Relaxed structures from a DFT study of an adlayer of atomic C on Al/Ni-terminated NiAl(110)

They can include metastable forms and reference structures, such as a clean host or a free molecule. Learned potentials proposed many of the starting structures, and made any amorphous part.

A slab (32 Al and 32 Ni atoms), relaxed in rev-vdW-DF2 with the first 32 atoms held:
64
Lattice="9.9787 0 0 -3.3262 9.408 0 0 0 20" pbc="T T F"
Ni 0 0 6
Al 2.495 0 6
Ni 4.989 0 6
Al 7.484 0 6
Al -0.832 2.352 6
Ni 1.663 2.352 6
Al 4.158 2.352 6
Ni 6.652 2.352 6
Ni -1.663 4.704 6
Al 0.832 4.704 6
Ni 3.326 4.704 6
Al 5.821 4.704 6
Al -2.495 7.056 6
Ni 0 7.056 6
Al 2.495 7.056 6
Ni 4.989 7.056 6
Al 0.832 1.176 8.037
Ni 3.326 1.176 8.037
Al 5.821 1.176 8.037
Ni 8.316 1.176 8.037
Ni 0 3.528 8.037
Al 2.495 3.528 8.037
Ni 4.989 3.528 8.037
Al 7.484 3.528 8.037
Al -0.832 5.88 8.037
Ni 1.663 5.88 8.037
Al 4.158 5.88 8.037
Ni 6.653 5.88 8.037
Ni -1.663 8.232 8.037
Al 0.832 8.232 8.037
Ni 3.326 8.232 8.037
Al 5.821 8.232 8.037
Ni 0 0 10.029
Ni 1.663 2.352 10.028
Ni 6.653 2.353 10.029
Ni -1.663 4.704 10.028
Ni 3.325 4.702 10.028
Ni -0.001 7.054 10.029
Ni 4.988 7.055 10.029
Ni 1.662 9.407 10.028
Al 2.495 -0.001 10.058
Al 7.484 0 10.058
Al -0.832 2.352 10.058
Al 4.158 2.351 10.058
Al 0.831 4.704 10.059
Al 5.82 4.704 10.058
Al -2.495 7.056 10.058
Al 2.494 7.055 10.058
Ni 3.327 1.174 11.98
Ni 8.315 1.175 11.98
Ni -0.001 3.526 11.98
Ni 4.99 3.525 11.98
Ni 1.662 5.879 11.98
Ni 6.651 5.879 11.98
Ni -1.666 8.232 11.98
Ni 3.324 8.23 11.981
Al 0.832 1.177 12.159
Al 5.821 1.176 12.158
Al 2.495 3.528 12.161
Al 7.485 3.529 12.16
Al -0.832 5.88 12.161
Al 4.157 5.878 12.16
Al 0.83 8.231 12.16
Al 5.82 8.231 12.158
